Relaxed structures: Imm2 Cu2SnTe3(101) on P63/mmc BN(0001)

1 cell of Cu2SnTe3(101) on 9 of BN(0001), with [1-1-1] along [11-20]; the film is strained by +0.9% and +0.6% in the plane and −0.4% along its normal. The learned potential PET-MAD placed the film on the substrate, for up to three pairs of terminations. DFT then relaxed up to 6 Å on each side of the interface, with the rest of the substrate held and the rest of the film rigid, and the same atoms of each slab alone.

The interface (54 B, 8 Cu, 54 N, 4 Sn and 12 Te atoms), relaxed in r2SCAN+rVV10:
132
Lattice="7.5069 0 0 -3.7534 6.5011 0 0 0 44.8" pbc="T T F"
N 1.268 0.723 6.582
N 3.77 0.723 6.582
N 6.272 0.723 6.582
B 0.017 1.445 6.583
B 2.519 1.445 6.583
B 5.021 1.445 6.583
N 0.016 2.89 6.582
N 2.519 2.89 6.582
N 5.021 2.89 6.582
B -1.234 3.612 6.583
B 1.268 3.612 6.583
B 3.77 3.612 6.583
N -1.235 5.057 6.582
N 1.268 5.057 6.582
N 3.77 5.057 6.582
B -2.486 5.779 6.583
B 0.017 5.779 6.583
B 2.519 5.779 6.583
B 1.242 0.713 9.906
B 3.744 0.713 9.906
B 6.246 0.713 9.906
N -0.01 1.436 9.906
N 2.493 1.436 9.906
N 4.995 1.436 9.906
B -0.01 2.88 9.906
B 2.493 2.88 9.906
B 4.995 2.88 9.906
N -1.261 3.603 9.906
N 1.241 3.603 9.906
N 3.744 3.603 9.906
B -1.261 5.047 9.906
B 1.242 5.047 9.906
B 3.744 5.047 9.906
N -2.512 5.77 9.906
N -0.01 5.77 9.906
N 2.492 5.77 9.906
N 1.251 0.722 13.274
N 3.753 0.722 13.274
N 6.256 0.722 13.274
B 0 1.445 13.274
B 2.502 1.445 13.274
B 5.005 1.445 13.274
N 0 2.889 13.274
N 2.502 2.889 13.274
N 5.005 2.889 13.274
B -1.251 3.612 13.274
B 1.251 3.612 13.274
B 3.753 3.612 13.274
N -1.251 5.056 13.274
N 1.251 5.056 13.274
N 3.753 5.056 13.274
B -2.502 5.779 13.274
B 0 5.779 13.274
B 2.502 5.779 13.274
B 1.251 0.722 16.51
B 3.753 0.722 16.51
B 6.256 0.722 16.51
N 0 1.445 16.51
N 2.502 1.445 16.51
N 5.005 1.445 16.51
B 0 2.889 16.51
B 2.502 2.889 16.51
B 5.005 2.889 16.51
N -1.251 3.612 16.51
N 1.251 3.612 16.51
N 3.753 3.612 16.51
B -1.251 5.056 16.51
B 1.251 5.056 16.51
B 3.753 5.056 16.51
N -2.502 5.779 16.51
N 0 5.779 16.51
N 2.502 5.779 16.51
N 1.275 0.733 19.858
N 3.778 0.732 19.859
N 6.28 0.733 19.855
B 0.024 1.455 19.858
B 2.527 1.455 19.86
B 5.029 1.455 19.858
N 0.024 2.9 19.858
N 2.527 2.899 19.861
N 5.029 2.9 19.859
B -1.227 3.622 19.859
B 1.275 3.622 19.859
B 3.778 3.622 19.86
N -1.227 5.067 19.86
N 1.275 5.066 19.859
N 3.778 5.067 19.859
B -2.478 5.789 19.859
B 0.024 5.789 19.859
B 2.526 5.789 19.858
N 0.044 1.465 23.145
B 1.295 0.742 23.182
B 3.795 0.742 23.187
B 6.299 0.742 23.151
N 2.545 1.464 23.196
N 5.046 1.465 23.152
B 0.043 2.909 23.184
B 2.545 2.908 23.199
B 5.047 2.909 23.188
N -1.208 3.631 23.21
N 1.294 3.631 23.203
N 3.796 3.631 23.2
B -1.209 5.076 23.216
B 1.293 5.075 23.189
B 3.797 5.075 23.189
N -2.46 5.798 23.206
N 0.043 5.798 23.207
N 2.545 5.797 23.157
Sn 6.366 0.688 26.36
Cu 2.717 2.97 27.412
Cu -1.089 5.163 27.412
Te 0.217 3.033 27.519
Te 3.879 0.806 27.765
Te 3.962 5.097 27.762
Cu 3.912 0.854 30.318
Sn 0.145 2.908 30.344
Cu 4.008 5.151 30.321
Te 1.541 5.313 31.053
Te 1.533 0.668 31.271
Te 5.011 2.972 31.257
Cu 1.531 0.863 33.83
Cu 5.182 3.095 33.807
Sn 1.423 5.119 33.891
Te 6.551 1.012 34.56
Te 2.813 2.869 34.763
Te -1.225 5.194 34.758
Cu 2.716 3.023 37.337
Cu -1.052 5.193 37.335
Sn 6.467 0.869 37.458
Te 3.798 0.855 38.214
Te 0.295 3.178 38.213
Te 4.038 5.055 38.222

The strained slab of Imm2 Cu2SnTe3(101) alone (8 Cu, 4 Sn and 12 Te atoms), relaxed in r2SCAN+rVV10:
24
Lattice="7.5069 0 0 -3.7534 6.5011 0 0 0 25.6" pbc="T T F"
Sn 6.407 0.727 6.807
Cu -1.056 5.2 8.049
Cu 2.75 3.007 8.051
Te 0.239 3.05 8.096
Te 3.948 0.841 8.302
Te 3.977 5.162 8.315
Cu 3.92 0.861 10.861
Sn 0.149 2.908 10.911
Cu 4.012 5.158 10.874
Te 1.545 5.318 11.611
Te 1.541 0.675 11.831
Te 5.019 2.979 11.816
Cu 1.538 0.87 14.39
Cu 5.189 3.101 14.367
Sn 1.431 5.126 14.451
Te 6.559 1.018 15.12
Te 2.821 2.875 15.322
Te -1.218 5.201 15.317
Cu 2.723 3.029 17.896
Cu -1.044 5.199 17.895
Sn 6.475 0.875 18.018
Te 3.806 0.862 18.773
Te 0.302 3.185 18.772
Te 4.045 5.062 18.782
